Relaxed surfaces of AgZn2InTe4 (I-4)

Miller indices refer to the conventional cell with roughly a = 6.3 Å, c = 12.4 Å. A slab's termination, or an adsorbate's site, needn't be the most stable one. Unless it was free, the lattice is the bulk crystal's, which may come from another functional.

A (103) slab (6 Ag, 6 In, 24 Te and 12 Zn atoms), relaxed in r2SCAN+rVV10 with the first 18 atoms held:
48
Lattice="11.7069 0 0 3.3545 12.076 0 0 0 24.7918" pbc="T T F"
Ag 6.675 1.398 10.664
Ag 8.352 7.436 10.664
Te 9.262 2.287 11.005
Te 10.939 8.325 11.005
Zn 10.851 0.238 11.53
Zn 12.529 6.276 11.53
Te 1.62 1.048 11.996
Te 3.297 7.086 11.996
Zn 4.998 5.116 12.396
Zn 6.675 11.154 12.396
Te 5.718 0.056 12.874
Te 7.396 6.094 12.874
In 9.174 3.955 13.262
In 10.851 9.993 13.262
Te 11.744 4.996 13.709
Te 13.421 11.034 13.709
Ag 1.644 2.795 14.128
Ag 3.321 8.833 14.128
Te 2.846 1.293 7.416
Te 4.262 7.011 7.444
Ag 0.657 0.054 8.089
Te 10.081 12.003 8.229
Te 8.439 5.89 8.304
Zn 5.943 5.507 8.622
Zn 7.604 11.561 8.651
Te 12.478 4.905 9.284
Zn 11.427 10.281 9.405
Zn 9.974 4.285 9.482
Te 14.03 10.68 9.463
In 4.168 8.497 9.686
In 2.44 2.716 9.801
Te 6.733 9.674 10.24
Te 5.086 3.619 10.278
Te 4.238 3.698 14.478
Te 5.954 9.711 14.493
Zn 5.973 1.67 15.008
Zn 7.516 7.497 15.107
Zn 10.197 0.941 15.326
Zn 12.152 6.862 15.4
Te 10.041 8.408 15.457
Te 8.336 2.682 15.624
In 6.026 11.986 16.058
In 4.509 5.88 16.172
Te 0.619 1.623 16.561
Te 2.469 7.661 16.634
Ag 9.442 10.633 16.705
Te 4.945 0.818 17.333
Te 6.814 6.539 17.375
